Relaxed surfaces of Nb2C (Pnma)

Miller indices refer to the conventional cell with roughly a = 11.0 Å, b = 3.1 Å, c = 5.0 Å. A slab's termination, or an adsorbate's site, needn't be the most stable one. Unless it was free, the lattice is the bulk crystal's, which may come from another functional.

A (011) slab (12 C and 24 Nb atoms), relaxed in RPBE:
36
Lattice="5.9002 0 0 0 11.013 0 0 0 22.6485" pbc="T T F"
Nb 2.919 7.817 7.722
Nb 5.869 8.702 7.722
C 1.028 6.833 8.056
C 3.978 9.687 8.056
Nb 4.923 0.417 8.85
Nb 1.973 5.089 8.85
Nb 5.056 6.031 8.77
Nb 2.106 10.489 8.77
C 3.062 1.412 9.191
C 0.112 4.095 9.191
Nb 1.168 2.258 9.874
Nb 4.118 3.248 9.874
Nb 1.215 7.785 10.16
Nb 4.165 8.734 10.16
C 5.197 6.87 10.765
C 2.247 9.65 10.765
Nb 3.258 0.482 11.334
Nb 0.308 5.025 11.334
Nb 3.274 5.988 11.314
Nb 0.324 10.531 11.314
C 1.335 1.363 11.883
C 4.285 4.143 11.883
Nb 5.317 2.279 12.488
Nb 2.367 3.228 12.488
Nb 5.364 7.765 12.774
Nb 2.414 8.755 12.774
C 3.469 6.918 13.458
C 0.519 9.601 13.458
Nb 1.608 5.924 13.799
Nb 4.558 10.596 13.799
Nb 1.475 0.524 13.879
Nb 4.425 4.982 13.879
C 5.504 1.326 14.593
C 2.554 4.18 14.593
Nb 3.613 2.311 14.926
Nb 0.663 3.196 14.926

A (011) slab with H added as an adsorbate (12 C, 1 H and 24 Nb atoms), relaxed in RPBE with the first 20 atoms held:
37
Lattice="5.9002 0 0 0 11.013 0 0 0 22.6485" pbc="T T F"
Nb 2.919 7.817 6.472
Nb 5.869 8.702 6.472
C 1.028 6.833 6.806
C 3.978 9.687 6.806
Nb 5.056 6.031 7.52
Nb 2.106 10.489 7.52
Nb 4.923 0.417 7.6
Nb 1.973 5.089 7.6
C 3.062 1.412 7.941
C 0.112 4.095 7.941
Nb 1.168 2.258 8.624
Nb 4.118 3.248 8.624
Nb 1.215 7.785 8.91
Nb 4.165 8.734 8.91
C 5.197 6.87 9.515
C 2.247 9.65 9.515
Nb 3.258 0.482 10.084
Nb 0.308 5.025 10.084
Nb 3.274 5.988 10.064
Nb 0.324 10.531 10.064
C 1.334 1.362 10.637
C 4.286 4.143 10.636
Nb 5.313 2.272 11.231
Nb 2.377 3.224 11.261
Nb 5.357 7.782 11.513
Nb 2.415 8.755 11.514
C 3.475 6.938 12.206
C 0.514 9.607 12.182
Nb 1.62 5.933 12.548
Nb 1.467 0.514 12.635
Nb 4.436 5.009 12.625
Nb 4.551 10.61 12.596
C 5.515 1.365 13.333
C 2.587 4.214 13.379
Nb 0.654 3.243 13.629
Nb 3.604 2.335 13.679
H 3.084 0.33 13.825

A (011) slab with H added as an adsorbate (12 C, 1 H and 24 Nb atoms), relaxed in RPBE with the first 20 atoms held:
37
Lattice="5.9002 0 0 0 11.013 0 0 0 22.6485" pbc="T T F"
Nb 2.919 7.817 6.472
Nb 5.869 8.702 6.472
C 1.028 6.833 6.806
C 3.978 9.687 6.806
Nb 5.056 6.031 7.52
Nb 2.106 10.489 7.52
Nb 4.923 0.417 7.6
Nb 1.973 5.089 7.6
C 3.062 1.412 7.941
C 0.112 4.095 7.941
Nb 1.168 2.258 8.624
Nb 4.118 3.248 8.624
Nb 1.215 7.785 8.91
Nb 4.165 8.734 8.91
C 5.197 6.87 9.515
C 2.247 9.65 9.515
Nb 3.258 0.482 10.084
Nb 0.308 5.025 10.084
Nb 3.274 5.988 10.064
Nb 0.324 10.531 10.064
C 1.341 1.36 10.649
C 4.288 4.143 10.634
Nb 5.322 2.284 11.241
Nb 2.376 3.223 11.252
Nb 5.364 7.777 11.514
Nb 2.43 8.778 11.553
C 3.478 6.928 12.203
C 0.482 9.622 12.167
Nb 1.617 5.937 12.533
Nb 4.436 4.997 12.626
Nb 4.556 10.63 12.567
Nb 1.488 0.514 12.658
H 2.786 10.019 13.173
C 5.511 1.353 13.356
C 2.562 4.21 13.351
Nb 3.631 2.36 13.704
Nb 0.675 3.212 13.669
